Relaxed structures from a DFT study of these cases:
- the Cu-F pair (Cu on Al's site and F off-centre on a vacant Al site) in Al (Fm-3m); 108-site supercell
- Cu on Al's site in Al (Fm-3m); 108-site supercell
- F off-centre on a vacant Al site in Al (Fm-3m); 108-site supercell

They can include metastable forms, forms that only their symmetry keeps from distorting, and reference structures, such as a clean host or a free molecule. Many lattices were held, and may come from another functional. Learned potentials proposed many of the starting structures, and made any amorphous part.

A supercell with Cu in place of Al and F in place of Al (106 Al, 1 Cu and 1 F atoms), relaxed in r2SCAN:
108
Lattice="0 0 11.9621 11.9621 0 0 0 11.9621 0" pbc="T T T"
Al 3.979 0.004 0
Al 6.002 1.973 0.004
Al 3.996 3.979 0.005
Al 7.971 3.995 0
Al 11.959 3.987 0.004
Al 2.018 5.957 0.016
Al 9.966 5.972 0.004
Al 3.987 7.978 0.004
Al 2.003 9.971 0.004
Al 0.078 7.897 0.136
Al 8.02 9.987 1.887
Al 9.95 11.916 1.887
Al 2.009 0.003 1.998
Al 6.013 -0.001 1.963
Al 3.998 1.988 1.991
Al 7.976 1.962 1.963
Al 11.952 1.995 1.99
Al 2.007 3.971 2.013
Al 5.987 3.977 1.991
Al 9.962 3.975 1.993
Al 0.013 5.94 2.038
Al 4.004 5.968 2.013
Al 7.972 5.965 1.998
Al 2.035 7.962 2.038
Al 5.98 7.984 1.99
Al 9.965 7.975 2.012
Al -0.001 9.972 2.012
Al 4 9.975 1.993
Al 3.995 0 3.985
Al 11.954 0.001 3.987
Al 1.996 1.999 3.993
Al 5.98 1.994 3.987
Al 9.958 1.969 3.961
Al -0.001 3.974 4.003
Al 3.997 3.977 3.994
Al 7.975 3.979 3.985
Al 2.008 5.967 4.01
Al 5.976 5.979 3.993
Al 9.972 5.979 3.996
Al 0 7.975 4.014
Al 4.001 7.976 4.003
Al 7.974 7.983 3.987
Al 1.996 9.965 3.996
Al 6.006 9.979 3.961
Al 9.963 9.974 3.977
Al 7.98 11.957 3.98
Al 2.004 0.014 5.965
Al 9.967 -0.001 5.978
Al 0 2.008 5.972
Al 3.995 2.002 5.972
Al 7.976 1.989 5.974
Al 1.998 3.993 5.985
Al 5.972 3.979 5.972
Al 9.968 3.973 5.972
Al 3.982 5.977 5.985
Al 7.96 5.971 5.965
Al 11.959 5.985 5.989
Al 1.99 7.978 5.989
Al 5.967 7.975 5.972
Al 9.968 7.979 5.987
Al 4.002 9.969 5.972
Al 7.976 9.97 5.978
Al 11.958 9.969 5.987
Al 5.985 11.961 5.974
Al 0.004 0.039 7.943
Al 7.936 7.97 7.943
Al 4.003 0.014 7.962
Al 7.974 0.001 7.959
Al 2.005 2.015 7.959
Al 5.979 1.996 7.975
Al 9.962 1.985 7.99
Al 3.985 3.989 7.974
Al 7.961 3.971 7.962
Al 11.956 3.99 7.98
Al 1.981 5.994 7.987
Al 5.959 5.969 7.959
Al 9.956 5.958 7.952
Al 3.985 7.981 7.98
Al 11.935 8.001 7.999
Al 2.016 9.981 7.952
Al 5.989 9.975 7.99
Al 9.958 9.979 7.989
Al 9.831 7.907 9.902
Al 0.068 10.106 9.902
Al 2.031 0.039 9.952
Al 5.995 0.007 9.996
Al 9.931 0.012 10.032
Al 3.998 2.006 9.967
Al 7.968 1.98 9.996
Al 11.953 2.013 9.97
Al 1.989 3.995 9.967
Al 5.969 3.977 9.967
Al 9.959 3.983 9.974
Al 7.936 5.943 9.952
Al 3.979 5.986 9.967
Al 11.937 5.999 9.992
Al 1.976 8 9.992
Al 5.962 7.983 9.97
Al 3.991 9.978 9.974
Al 7.963 10.006 10.032
F 10.876 9.061 11.074
Cu 7.925 0.05 11.944
Al 0.021 0.025 11.958
Al 1.993 2.001 11.961
Al 9.94 1.979 11.96
Al 5.974 5.981 11.961
Al 7.95 7.953 11.958
Al 5.995 9.997 11.96
